Relaxed point defects in GaTaO4 (P2/c)

Each is one defect in a periodic cell, named by the atoms that it adds and removes. Nearby atoms may have rearranged, and its site needn't be the most stable one. Unless it was free, the lattice is the bulk crystal's, which may come from another functional.

One interstitial Li atom (Ga32LiO128Ta32, charge +1), loosely relaxed in r2SCAN:
193
Lattice="-9.0991 0 -9.9301 9.2791 0 -9.9331 9.1891 -11.1494 -0.0015" pbc="T T T"
Ga 9.358 -10.242 -18.624
Ta 7.068 -7.356 -18.635
Ga 4.767 -4.678 -18.632
Ta 2.466 -1.786 -18.612
O 6.002 -8.99 -17.79
O 5.816 -6.202 -17.783
O 1.419 -3.428 -17.777
O 1.211 -0.628 -17.772
O 8.288 -10.508 -16.991
O 8.094 -7.722 -16.986
O 3.705 -4.959 -16.992
O 3.5 -2.161 -16.96
Ga 4.752 -6.491 -16.155
Ga 0.113 -0.881 -16.155
Ta 7.025 -9.356 -16.15
Ta 2.463 -3.809 -16.144
O 5.787 -10.515 -15.296
O 10.386 -10.538 -15.269
O 5.983 -7.729 -15.301
O 10.569 -7.735 -15.296
O 5.798 -4.951 -15.291
O 1.197 -4.942 -15.287
O 1.339 -2.164 -15.323
O 5.981 -2.147 -15.227
O 3.483 -8.992 -14.496
O 8.069 -8.981 -14.503
O 3.676 -6.224 -14.522
O 8.268 -6.197 -14.502
O -1.121 -3.418 -14.498
O 3.491 -3.425 -14.486
O 3.669 -0.716 -14.465
O -0.932 -0.622 -14.501
Ga 13.908 -10.261 -13.658
Ga 4.718 -10.248 -13.657
Ga 9.282 -10.217 -13.654
Ta 2.411 -7.363 -13.659
Ta 7.027 -7.363 -13.654
Ta 11.612 -7.363 -13.655
Ga 4.718 -4.775 -13.659
Ga 0.107 -4.686 -13.666
Ta -2.183 -1.784 -13.655
Ta 2.236 -1.768 -13.67
Ga 9.332 -4.686 -13.649
Li 4.716 -2.207 -13.639
Ta 7.2 -1.768 -13.646
O 1.369 -8.98 -12.811
O 5.954 -8.992 -12.818
O 10.549 -8.992 -12.814
O 1.169 -6.197 -12.812
O 5.761 -6.223 -12.794
O 10.362 -6.207 -12.805
O -3.232 -3.42 -12.812
O 1.337 -3.399 -12.83
O 5.946 -3.426 -12.827
O 5.769 -0.716 -12.846
O -3.43 -0.629 -12.804
O 1.123 -0.582 -12.768
O 3.458 -2.147 -12.088
O 3.65 -10.515 -12.018
O 8.225 -10.509 -12.015
O 12.853 -10.522 -12.024
O 3.455 -7.728 -12.013
O 8.051 -7.727 -12.013
O 12.649 -7.737 -12.018
O 3.64 -4.95 -12.024
O -0.944 -4.943 -12.021
O 8.241 -4.942 -12.026
O 8.099 -2.165 -11.992
O -1.143 -2.148 -12.008
Ta 2.413 -9.355 -11.164
Ta 6.975 -9.357 -11.168
Ta 11.588 -9.367 -11.175
Ga 0.105 -6.473 -11.175
Ga 4.686 -6.489 -11.159
Ga 9.291 -6.476 -11.17
Ta -2.194 -3.786 -11.173
Ta 2.406 -3.781 -11.175
Ta 6.976 -3.809 -11.17
Ga -4.495 -0.9 -11.167
Ga 4.695 -0.892 -11.171
Ga 0.066 -0.887 -11.139
O 5.937 -2.16 -10.354
O 1.35 -2.143 -10.35
O 1.15 -10.507 -10.323
O 5.736 -10.522 -10.317
O 10.328 -10.51 -10.322
O 14.939 -10.526 -10.34
O 1.344 -7.722 -10.328
O 5.928 -7.731 -10.324
O 10.532 -7.732 -10.338
O 15.131 -7.734 -10.345
O 5.734 -4.958 -10.322
O -3.442 -4.944 -10.325
O 1.15 -4.931 -10.334
O 10.336 -4.942 -10.326
O -3.255 -2.154 -10.323
O 10.538 -2.152 -10.326
O 3.442 -3.414 -9.55
O -1.154 -8.992 -9.534
O 3.436 -8.99 -9.523
O 8.023 -8.986 -9.531
O 12.626 -8.997 -9.537
O -0.96 -6.196 -9.542
O 3.622 -6.202 -9.531
O 8.221 -6.204 -9.539
O 12.821 -6.205 -9.546
O -5.749 -3.418 -9.524
O -1.163 -3.413 -9.522
O 8.019 -3.427 -9.537
O -5.563 -0.629 -9.528
O -0.976 -0.618 -9.519
O 3.631 -0.632 -9.549
O 8.226 -0.627 -9.543
Ga 4.669 -10.248 -8.682
Ga 9.266 -10.224 -8.692
Ga 13.866 -10.247 -8.701
Ta 2.37 -7.356 -8.678
Ta 6.972 -7.357 -8.683
Ta 11.564 -7.357 -8.7
Ga 0.078 -4.668 -8.691
Ga 4.67 -4.677 -8.683
Ga 9.268 -4.673 -8.692
Ta -2.221 -1.784 -8.685
Ta 2.378 -1.784 -8.696
Ta 6.971 -1.786 -8.702
O 10.512 -8.986 -7.852
O 1.32 -3.412 -7.859
O 5.907 -3.418 -7.857
O 1.133 -0.617 -7.862
O 5.721 -0.628 -7.853
O 1.313 -8.992 -7.846
O 5.909 -8.996 -7.846
O 1.119 -6.196 -7.84
O 5.716 -6.204 -7.837
O 10.316 -6.204 -7.845
O -3.284 -3.415 -7.831
O -3.474 -0.632 -7.831
O 8.207 -10.511 -7.06
O 12.801 -10.522 -7.066
O 12.609 -7.732 -7.06
O 3.601 -4.944 -7.056
O 8.201 -4.943 -7.057
O 3.413 -2.153 -7.059
O 7.999 -2.152 -7.058
O 3.598 -10.527 -7.042
O 3.407 -7.734 -7.039
O 8.005 -7.732 -7.045
O -0.991 -4.932 -7.046
O -1.191 -2.144 -7.032
Ta 2.342 -9.367 -6.204
Ta 6.947 -9.367 -6.208
Ta 11.56 -9.358 -6.217
Ga 0.055 -6.474 -6.205
Ga 4.65 -6.479 -6.205
Ga 9.246 -6.476 -6.213
Ta -2.247 -3.782 -6.206
Ta 2.353 -3.786 -6.209
Ta 6.943 -3.79 -6.213
Ga -4.536 -0.894 -6.206
Ga 0.091 -0.888 -6.241
Ga 4.654 -0.9 -6.214
O 5.684 -10.522 -5.358
O 10.311 -10.51 -5.369
O 5.888 -7.737 -5.365
O 10.486 -7.727 -5.37
O 1.103 -4.944 -5.36
O 5.694 -4.945 -5.36
O 5.889 -2.153 -5.371
O 1.301 -2.148 -5.373
O 3.384 -9.013 -4.562
O 7.988 -8.992 -4.569
O 3.583 -6.21 -4.572
O 8.175 -6.207 -4.579
O -1.179 -3.4 -4.55
O 3.39 -3.42 -4.569
O -0.964 -0.582 -4.612
O 3.588 -0.629 -4.577
Ga 9.255 -10.217 -3.73
Ta 6.925 -7.362 -3.728
Ga 4.628 -4.676 -3.726
Ta 2.341 -1.784 -3.726
O 5.874 -9.013 -2.888
O 5.675 -6.21 -2.878
O 1.279 -3.418 -2.882
O 1.09 -0.622 -2.88
O 8.152 -10.537 -2.114
O 7.968 -7.735 -2.088
O 3.563 -4.945 -2.09
O 3.369 -2.153 -2.08
Ta 6.917 -9.367 -1.247
Ga 4.609 -6.48 -1.245
Ta 2.315 -3.79 -1.239
Ga 0.045 -0.88 -1.226

One interstitial C atom (CGa16O64Ta16, charge +2), loosely relaxed in r2SCAN:
97
Lattice="9.1891 -5.5747 -0.0015 -9.1891 -5.5747 0.0015 0.09 -5.5747 -9.9316" pbc="T T T"
O -5.565 -11.746 -9.555
O -0.965 -6.189 -9.55
O -1.15 -14.563 -9.525
O -0.985 -11.77 -9.513
O 3.605 -11.752 -9.522
O -5.749 -8.956 -9.531
O -1.127 -8.978 -9.468
O 3.407 -8.984 -9.54
Ta 2.368 -7.33 -8.768
Ga 0.102 -15.832 -8.726
Ta -2.228 -12.965 -8.703
Ta 2.336 -12.899 -8.684
Ga 0.051 -10.278 -8.652
Ga -4.485 -10.165 -8.744
Ga 4.654 -10.233 -8.677
Ta -2.21 -7.328 -8.665
O 1.287 -14.554 -7.857
O -3.456 -11.712 -7.94
O 5.899 -8.993 -7.854
O 1.087 -11.786 -7.792
O 5.726 -11.751 -7.814
O -3.273 -8.96 -7.833
O 1.306 -9.014 -7.835
O 1.127 -6.22 -7.846
O -5.627 -10.448 -7.122
O 3.38 -7.702 -7.095
O -0.956 -4.988 -7.079
O -1.262 -13.321 -7.007
O -1 -10.525 -7.014
O 3.607 -10.496 -7.028
O -5.801 -7.703 -7.049
O -1.171 -7.731 -7.019
Ga -4.596 -11.876 -6.461
Ta 6.984 -9.449 -6.273
Ta 2.32 -9.327 -6.285
Ga -0.019 -12.074 -6.152
Ta -6.876 -9.304 -6.209
Ta -2.252 -9.348 -6.194
Ga -4.539 -6.482 -6.196
Ga 0.09 -6.488 -6.204
O 5.63 -7.7 -5.536
O 1.279 -13.307 -5.352
O -3.562 -10.505 -5.38
O 5.73 -10.542 -5.35
O 1.139 -10.464 -5.33
O -3.295 -7.727 -5.338
O 1.375 -7.72 -5.325
O 1.15 -4.975 -5.326
O -1.113 -11.813 -4.564
O -5.802 -9.041 -4.564
O -1.195 -8.993 -4.553
O 3.843 -6.603 -4.572
O -5.606 -6.189 -4.556
O -0.974 -6.19 -4.574
O -1.287 -3.402 -4.609
O 3.783 -8.837 -4.544
C 4.712 -7.743 -4.462
Ga -0.028 -10.328 -3.748
Ga -4.485 -10.167 -3.683
Ta -6.853 -7.367 -3.698
Ta -2.215 -7.364 -3.713
Ga -4.472 -4.804 -3.665
Ga -0.023 -4.613 -3.737
Ta 2.167 -7.382 -3.576
Ta 6.749 -7.429 -3.642
O 1.074 -11.786 -2.892
O 1.332 -8.991 -2.93
O -3.291 -8.95 -2.859
O 1.252 -3.415 -2.882
O 5.947 -9.133 -2.82
O -3.495 -6.26 -2.839
O 1.052 -6.148 -2.825
O 5.772 -6.038 -2.75
O 3.529 -4.975 -2.153
O -0.974 -10.488 -2.068
O -5.824 -7.752 -2.076
O -1.2 -7.74 -2.069
O 3.38 -7.713 -2.069
O -5.625 -4.959 -2.087
O -1.013 -4.949 -2.07
O -1.286 -2.147 -2.065
Ga -0.011 -0.916 -1.267
Ta -2.28 -9.399 -1.23
Ta 2.351 -9.384 -1.2
Ga -4.567 -6.508 -1.223
Ga -0.031 -6.477 -1.189
Ga 4.614 -6.452 -1.197
Ta -2.228 -3.798 -1.17
Ta 2.287 -3.824 -1.248
O 1.092 -10.543 -0.4
O -3.345 -7.754 -0.395
O 1.247 -7.74 -0.41
O 5.845 -7.735 -0.36
O 1.057 -4.967 -0.353
O -3.538 -4.944 -0.407
O 5.634 -4.928 -0.351
O 1.222 -2.178 -0.428

One interstitial C atom (CGa16O64Ta16, charge +4), loosely relaxed in r2SCAN:
97
Lattice="9.1891 -5.5747 -0.0015 -9.1891 -5.5747 0.0015 0.09 -5.5747 -9.9316" pbc="T T T"
O -5.553 -11.725 -9.556
O 3.615 -11.744 -9.56
O -1.139 -14.56 -9.484
O -0.997 -11.769 -9.493
O -1.171 -8.976 -9.504
O 3.426 -8.981 -9.53
O -5.726 -8.932 -9.536
O -0.942 -6.176 -9.536
Ta 2.4 -7.321 -8.761
Ga 0.132 -15.822 -8.701
Ta -2.22 -12.972 -8.677
Ta 2.354 -12.874 -8.69
Ga 0.012 -10.26 -8.683
Ga 4.669 -10.245 -8.697
Ga -4.488 -10.149 -8.74
Ta -2.206 -7.316 -8.691
O 1.288 -14.523 -7.851
O -3.446 -11.704 -7.927
O 1.267 -8.99 -7.884
O 1.108 -11.738 -7.803
O 5.736 -11.739 -7.818
O 5.89 -8.987 -7.798
O -3.28 -8.95 -7.838
O 1.151 -6.218 -7.84
O -5.644 -10.429 -7.138
O -5.798 -7.692 -7.052
O 3.408 -7.701 -7.052
O -0.938 -4.992 -7.067
O -1.002 -10.517 -7.016
O 3.605 -10.492 -7.036
O -1.18 -7.734 -7.033
O -1.293 -13.31 -6.945
Ga -4.579 -11.798 -6.484
Ta 2.248 -9.371 -6.364
Ta 7.006 -9.483 -6.268
Ga 0.031 -12.065 -6.203
Ta -6.885 -9.287 -6.197
Ta -2.251 -9.332 -6.21
Ga -4.536 -6.487 -6.198
Ga 0.098 -6.493 -6.214
O -3.578 -10.538 -5.381
O 1.283 -13.298 -5.345
O 5.745 -10.552 -5.325
O 1.138 -10.482 -5.328
O 1.355 -7.759 -5.329
O 5.542 -7.8 -5.272
O -3.29 -7.737 -5.323
O 1.161 -4.984 -5.311
C 4.355 -7.863 -4.776
O -1.037 -11.799 -4.589
O -5.789 -9.037 -4.569
O -1.197 -9.007 -4.555
O 3.678 -8.943 -4.551
O 7.912 -8.944 -4.588
O 3.726 -6.745 -4.601
O -0.962 -6.197 -4.572
O -5.574 -6.196 -4.542
Ga 0.002 -10.3 -3.735
Ga -4.453 -10.115 -3.671
Ta -6.835 -7.357 -3.693
Ta -2.191 -7.382 -3.711
Ga -0.009 -4.608 -3.727
Ga -4.397 -4.856 -3.637
Ta 2.004 -7.41 -3.533
Ta 7.058 -7.364 -3.55
O 1.099 -11.76 -2.882
O 1.244 -9.001 -2.879
O 5.901 -8.967 -2.876
O 5.667 -6.208 -2.923
O 1.264 -3.405 -2.875
O -3.257 -8.968 -2.833
O -3.452 -6.268 -2.794
O 1.005 -6.108 -2.778
O 3.543 -4.975 -2.185
O -1.027 -10.556 -2.096
O -5.806 -7.757 -2.074
O -1.179 -7.743 -2.053
O 3.333 -7.72 -2.133
O -5.598 -4.933 -2.103
O -1.064 -4.915 -2.086
O -1.154 -2.134 -2.023
Ga 4.604 -6.456 -1.259
Ta -2.239 -9.385 -1.199
Ta 2.386 -9.371 -1.183
Ga -4.561 -6.544 -1.209
Ga -0.051 -6.458 -1.151
Ta -2.298 -3.805 -1.173
Ta 2.299 -3.829 -1.245
Ga 0.083 -0.857 -1.208
O 1.102 -10.515 -0.386
O -3.336 -7.77 -0.36
O 1.262 -7.727 -0.406
O 5.854 -7.712 -0.409
O -3.548 -4.961 -0.406
O 1.036 -4.942 -0.361
O 5.653 -4.946 -0.403
O 1.267 -2.162 -0.417

One interstitial C atom (CGa16O64Ta16), loosely relaxed in r2SCAN:
97
Lattice="9.1891 -5.5747 -0.0015 -9.1891 -5.5747 0.0015 0.09 -5.5747 -9.9316" pbc="T T T"
O 3.622 -11.756 -9.551
O -1.173 -8.987 -9.55
O -1.014 -6.202 -9.559
O -1.147 -14.586 -9.521
O -5.559 -11.776 -9.544
O -0.958 -11.787 -9.529
O -5.762 -8.987 -9.53
O 3.444 -8.985 -9.52
Ga 0.085 -15.839 -8.671
Ta -2.205 -12.943 -8.685
Ta 2.352 -12.908 -8.736
Ga -4.506 -10.261 -8.707
Ga 0.071 -10.232 -8.705
Ga 4.675 -10.237 -8.692
Ta -2.255 -7.361 -8.717
Ta 2.384 -7.371 -8.703
O 1.027 -6.304 -7.96
O 1.129 -11.764 -7.858
O -3.286 -9.002 -7.864
O 1.327 -14.55 -7.842
O -3.444 -11.798 -7.837
O 5.738 -11.758 -7.838
O 1.318 -9.011 -7.845
O 5.92 -8.997 -7.848
O -5.487 -10.528 -7.083
O -1.001 -10.534 -7.071
O 3.627 -10.507 -7.054
O -1.221 -7.804 -7.094
O -5.724 -7.654 -7.097
O -1.165 -13.318 -7.036
O 3.383 -7.721 -7.032
O -0.951 -4.959 -7.003
Ta -6.667 -9.221 -6.289
Ga -0.023 -6.679 -6.26
Ga 0.058 -12.022 -6.216
Ta -2.276 -9.403 -6.216
Ta 2.355 -9.373 -6.203
Ta 6.954 -9.36 -6.213
Ga 4.625 -6.482 -6.208
Ga -4.513 -6.432 -6.189
O 1.392 -5.361 -5.857
O 1.37 -13.135 -5.383
O 1.084 -10.497 -5.36
O 5.716 -10.519 -5.351
O -3.299 -7.741 -5.383
O 5.865 -7.722 -5.375
O -3.495 -10.552 -5.331
O 1.263 -7.807 -5.333
C 1.123 -4.461 -5.03
O -1.02 -11.769 -4.575
O -1.216 -9.01 -4.591
O 3.394 -8.998 -4.559
O -5.72 -8.947 -4.557
O -5.577 -6.178 -4.552
O -0.996 -6.249 -4.596
O 3.55 -6.206 -4.553
O -1.288 -3.388 -4.537
Ga -4.57 -10.246 -3.708
Ga 0.029 -10.245 -3.725
Ga 4.63 -10.249 -3.721
Ta -2.267 -7.385 -3.731
Ta 2.321 -7.396 -3.703
Ta -6.854 -7.337 -3.713
Ta 6.899 -7.331 -3.744
Ga -0.106 -4.637 -3.585
O 1.086 -11.753 -2.862
O -3.309 -9.001 -2.877
O 1.268 -9.011 -2.862
O 5.839 -8.984 -2.88
O -3.491 -6.206 -2.878
O 1.071 -6.229 -2.858
O 5.65 -6.2 -2.863
O 1.269 -3.325 -2.796
O -1.043 -10.533 -2.096
O -5.79 -7.727 -2.067
O -1.221 -7.747 -2.087
O 3.361 -7.748 -2.069
O -5.62 -4.959 -2.083
O 3.545 -4.944 -2.096
O -1.25 -2.156 -2.091
O -1.079 -4.973 -2.038
Ga 4.577 -6.46 -1.254
Ta -2.277 -9.372 -1.232
Ta 2.314 -9.399 -1.232
Ga -4.569 -6.496 -1.243
Ga 0.004 -6.496 -1.23
Ta -2.333 -3.76 -1.238
Ta 2.31 -3.774 -1.234
Ga 0.004 -0.915 -1.241
O 1.044 -10.526 -0.386
O -3.328 -7.737 -0.395
O 1.238 -7.74 -0.408
O 5.798 -7.737 -0.405
O -3.542 -4.955 -0.396
O 1.055 -4.949 -0.399
O 5.643 -4.946 -0.396
O 1.244 -2.161 -0.401

One interstitial C atom (CGa16O64Ta16, charge -2), loosely relaxed in r2SCAN:
97
Lattice="9.1891 -5.5747 -0.0015 -9.1891 -5.5747 0.0015 0.09 -5.5747 -9.9316" pbc="T T T"
O -0.964 -11.788 -9.564
O 3.643 -11.777 -9.578
O -1.234 -9.058 -9.573
O -0.956 -6.213 -9.56
O -1.13 -14.564 -9.546
O -5.757 -8.979 -9.535
O 3.436 -8.991 -9.55
O -5.633 -11.749 -9.429
Ta -2.205 -7.444 -8.793
Ga 0.085 -15.82 -8.714
Ta -2.214 -12.935 -8.701
Ta 2.379 -12.902 -8.721
Ga -4.503 -10.208 -8.66
Ga 0.018 -10.24 -8.725
Ga 4.721 -10.248 -8.725
Ta 2.319 -7.415 -8.681
O 1.339 -14.558 -7.861
O 5.73 -11.823 -7.934
O 5.938 -8.982 -7.881
O -3.468 -11.78 -7.848
O 1.129 -11.771 -7.844
O -3.284 -8.985 -7.819
O 1.291 -9.004 -7.841
O 1.119 -6.207 -7.843
O -1.139 -13.277 -7.077
O -0.985 -10.505 -7.064
O 3.597 -10.518 -7.124
O -5.762 -7.703 -7.076
O -1.167 -7.727 -7.097
O 3.419 -7.733 -7.061
O -0.948 -4.914 -7.078
O -5.564 -10.493 -7.028
Ga -4.486 -6.469 -6.268
Ga 0.079 -12.026 -6.218
Ta 2.383 -9.37 -6.233
Ta -6.821 -9.316 -6.215
Ta -2.201 -9.312 -6.187
Ta 6.997 -9.323 -6.231
Ga 0.047 -6.475 -6.22
Ga 4.669 -6.46 -6.222
O 5.686 -10.469 -5.609
O 1.32 -13.278 -5.362
O -3.466 -10.494 -5.378
O 1.147 -10.512 -5.369
O -3.268 -7.687 -5.372
O 1.33 -7.724 -5.394
O 5.93 -7.683 -5.403
O 1.157 -4.919 -5.376
O -0.971 -11.717 -4.607
O -5.754 -8.957 -4.567
O 3.413 -8.976 -4.598
O -1.124 -8.946 -4.602
O -5.572 -6.192 -4.612
O -0.908 -6.163 -4.609
O 3.613 -6.199 -4.579
O -1.214 -3.391 -4.548
Ga 4.683 -10.132 -3.803
Ga 0.039 -4.659 -3.755
Ga -4.537 -10.224 -3.745
Ga 0.054 -10.226 -3.742
Ta -6.799 -7.326 -3.718
Ta -2.265 -7.288 -3.699
Ta 2.338 -7.347 -3.747
Ta 6.943 -7.278 -3.725
C -3.065 -5.514 -2.951
O 1.095 -11.771 -2.898
O -3.252 -9.062 -2.91
O 1.291 -8.981 -2.908
O 5.767 -8.661 -2.901
O 1.137 -6.192 -2.872
O 5.701 -6.102 -2.888
O 1.319 -3.417 -2.929
O -3.739 -6.712 -2.578
O -0.998 -10.514 -2.099
O -1.198 -7.708 -2.072
O 3.368 -7.727 -2.102
O -5.679 -4.982 -2.06
O 3.569 -4.944 -2.104
O -1.224 -2.137 -2.124
O -5.921 -7.741 -2.003
O -0.775 -4.798 -2.007
Ta -2.392 -3.933 -1.449
Ta -2.272 -9.353 -1.268
Ta 2.321 -9.36 -1.253
Ga 4.637 -6.49 -1.278
Ga 0.029 -6.449 -1.252
Ta 2.288 -3.822 -1.271
Ga 0.009 -0.916 -1.267
Ga -4.72 -6.526 -1.04
O 5.815 -7.777 -0.452
O 1.064 -10.52 -0.408
O 1.247 -7.717 -0.405
O -3.596 -4.996 -0.35
O 5.677 -4.956 -0.424
O 1.206 -2.182 -0.392
O -3.373 -7.806 -0.325
O 1.118 -4.977 -0.319

One interstitial C atom (CGa16O64Ta16, charge -1, atomic moments summing to 0.7 μB), loosely relaxed in r2SCAN:
97
Lattice="9.1891 -5.5747 -0.0015 -9.1891 -5.5747 0.0015 0.09 -5.5747 -9.9316" pbc="T T T"
O -5.743 -8.975 -9.567
O -0.984 -6.198 -9.55
O -1.151 -14.586 -9.529
O -5.548 -11.785 -9.548
O -0.959 -11.785 -9.534
O 3.622 -11.768 -9.549
O -1.175 -8.984 -9.549
O 3.452 -8.977 -9.51
Ga 0.097 -15.829 -8.684
Ta -2.205 -12.948 -8.693
Ta 2.368 -12.936 -8.701
Ga -4.521 -10.244 -8.706
Ga 0.078 -10.232 -8.706
Ga 4.678 -10.248 -8.692
Ta -2.237 -7.356 -8.713
Ta 2.398 -7.355 -8.679
O 1.347 -14.566 -7.889
O 1.126 -11.766 -7.862
O -3.282 -8.993 -7.865
O 1.324 -9.007 -7.855
O 1.079 -6.245 -7.899
O -3.434 -11.793 -7.849
O 5.741 -11.768 -7.837
O 5.925 -9.002 -7.844
O -5.524 -10.581 -7.111
O -0.994 -10.525 -7.071
O 3.626 -10.54 -7.071
O -1.202 -7.778 -7.088
O -5.75 -7.697 -7.069
O -1.158 -13.324 -7.043
O 3.389 -7.747 -7.023
O -0.942 -4.964 -7.006
Ga 0.057 -12.043 -6.221
Ta -2.26 -9.382 -6.217
Ta 2.35 -9.415 -6.206
Ta 6.963 -9.366 -6.202
Ta -6.758 -9.319 -6.24
Ga 0.027 -6.632 -6.248
Ga -4.527 -6.463 -6.193
Ga 4.639 -6.48 -6.225
O 1.592 -5.617 -5.482
O 1.364 -13.157 -5.38
O 1.088 -10.551 -5.366
O 5.702 -10.517 -5.363
O 1.198 -7.935 -5.361
O -3.306 -7.744 -5.379
O 5.88 -7.712 -5.396
O -3.485 -10.53 -5.349
C 0.974 -4.483 -5.138
O -1.024 -11.766 -4.578
O -1.226 -9.017 -4.579
O 3.374 -8.999 -4.58
O -1.016 -6.271 -4.609
O -5.582 -6.177 -4.556
O -5.752 -8.965 -4.542
O 3.712 -6.274 -4.506
O -1.354 -3.375 -4.505
Ta 2.27 -7.307 -3.817
Ga -4.564 -10.245 -3.713
Ga 0.042 -10.241 -3.733
Ga 4.614 -10.233 -3.73
Ta -6.856 -7.354 -3.733
Ta -2.267 -7.373 -3.728
Ta 6.886 -7.313 -3.747
Ga -0.082 -4.581 -3.591
O 1.089 -11.752 -2.874
O -3.321 -8.996 -2.877
O 1.253 -8.975 -2.899
O 5.809 -8.961 -2.868
O -3.498 -6.191 -2.881
O 1.055 -6.199 -2.857
O 5.68 -6.171 -2.824
O 1.258 -3.304 -2.775
O -1.036 -10.52 -2.097
O -5.794 -7.717 -2.067
O -1.23 -7.736 -2.082
O 3.31 -7.704 -2.124
O -1.083 -4.952 -2.052
O -5.625 -4.936 -2.087
O 3.543 -4.926 -2.092
O -1.249 -2.143 -2.092
Ta 2.304 -9.337 -1.281
Ga -4.577 -6.477 -1.252
Ga 4.546 -6.47 -1.265
Ta -2.284 -9.375 -1.24
Ga 0.014 -6.483 -1.234
Ta 2.318 -3.755 -1.221
Ta -2.337 -3.745 -1.247
Ga 0.023 -0.9 -1.249
O 1.058 -10.501 -0.409
O -3.33 -7.73 -0.399
O 1.238 -7.722 -0.402
O 5.805 -7.72 -0.403
O -3.543 -4.942 -0.396
O 1.048 -4.927 -0.403
O 5.644 -4.94 -0.39
O 1.25 -2.138 -0.376

One interstitial C atom (CGa16O64Ta16, charge +1, atomic moments summing to 0.8 μB), loosely relaxed in r2SCAN:
97
Lattice="9.1891 -5.5747 -0.0015 -9.1891 -5.5747 0.0015 0.09 -5.5747 -9.9316" pbc="T T T"
O 3.62 -11.738 -9.558
O -1.181 -8.986 -9.55
O -1.148 -14.587 -9.516
O -5.569 -11.775 -9.545
O -0.961 -11.787 -9.528
O -5.775 -8.978 -9.537
O 3.433 -8.981 -9.526
O -1.006 -6.2 -9.534
Ta 2.329 -12.885 -8.805
Ga 0.082 -15.841 -8.66
Ta -2.205 -12.944 -8.684
Ga -4.5 -10.268 -8.726
Ga 0.06 -10.23 -8.705
Ga 4.679 -10.224 -8.693
Ta -2.264 -7.364 -8.721
Ta 2.372 -7.369 -8.703
O 1.135 -11.776 -7.855
O -3.297 -9.005 -7.866
O 1.041 -6.289 -7.895
O 1.349 -14.562 -7.831
O -3.454 -11.799 -7.834
O 5.754 -11.738 -7.836
O 1.312 -9.01 -7.849
O 5.933 -9.002 -7.836
O -5.485 -10.481 -7.086
O -1.001 -10.538 -7.07
O 3.633 -10.492 -7.052
O -1.239 -7.814 -7.097
O -5.682 -7.616 -7.137
O -1.158 -13.319 -7.034
O 3.379 -7.704 -7.034
O -0.893 -4.947 -6.947
Ta -6.569 -9.104 -6.353
Ga -0.043 -6.699 -6.266
Ga 0.059 -12.026 -6.214
Ta -2.279 -9.411 -6.22
Ta 2.35 -9.368 -6.205
Ta 6.968 -9.345 -6.203
Ga 4.638 -6.487 -6.203
Ga -4.478 -6.388 -6.189
O 1.587 -5.404 -5.748
O 1.379 -13.183 -5.396
O 1.095 -10.516 -5.359
O -3.313 -7.741 -5.385
O 5.884 -7.728 -5.37
O -3.505 -10.551 -5.33
O 5.727 -10.507 -5.336
O 1.246 -7.805 -5.336
C 1.06 -4.522 -5.119
O -1.013 -11.77 -4.574
O -5.801 -9.014 -4.559
O -1.224 -9.007 -4.595
O 3.382 -9.008 -4.559
O -5.58 -6.206 -4.563
O -0.985 -6.239 -4.594
O 3.586 -6.249 -4.535
O -1.27 -3.387 -4.515
Ga -4.567 -10.261 -3.702
Ga 0.021 -10.24 -3.73
Ga 4.63 -10.246 -3.719
Ta -2.271 -7.382 -3.738
Ta 2.319 -7.399 -3.697
Ta -6.864 -7.324 -3.695
Ta 6.903 -7.324 -3.732
Ga -0.122 -4.61 -3.557
O 1.079 -11.755 -2.856
O -3.321 -8.998 -2.882
O 1.262 -9.009 -2.864
O 5.834 -8.976 -2.879
O -3.5 -6.209 -2.882
O 1.064 -6.195 -2.887
O 5.659 -6.193 -2.85
O 1.248 -3.357 -2.831
O -1.042 -10.534 -2.093
O -5.803 -7.74 -2.081
O -1.229 -7.749 -2.095
O 3.347 -7.748 -2.061
O -5.631 -4.976 -2.094
O 3.538 -4.946 -2.095
O -1.25 -2.158 -2.082
O -1.099 -4.981 -2.027
Ga 4.578 -6.458 -1.255
Ta -2.28 -9.37 -1.235
Ta 2.309 -9.417 -1.242
Ga -4.569 -6.506 -1.246
Ga -0.02 -6.49 -1.249
Ta -2.346 -3.754 -1.234
Ta 2.301 -3.784 -1.23
Ga -0.009 -0.91 -1.23
O 1.046 -10.532 -0.37
O -3.333 -7.738 -0.391
O 1.214 -7.74 -0.431
O 5.787 -7.735 -0.404
O -3.552 -4.96 -0.404
O 1.05 -4.961 -0.399
O 5.641 -4.942 -0.395
O 1.237 -2.163 -0.404
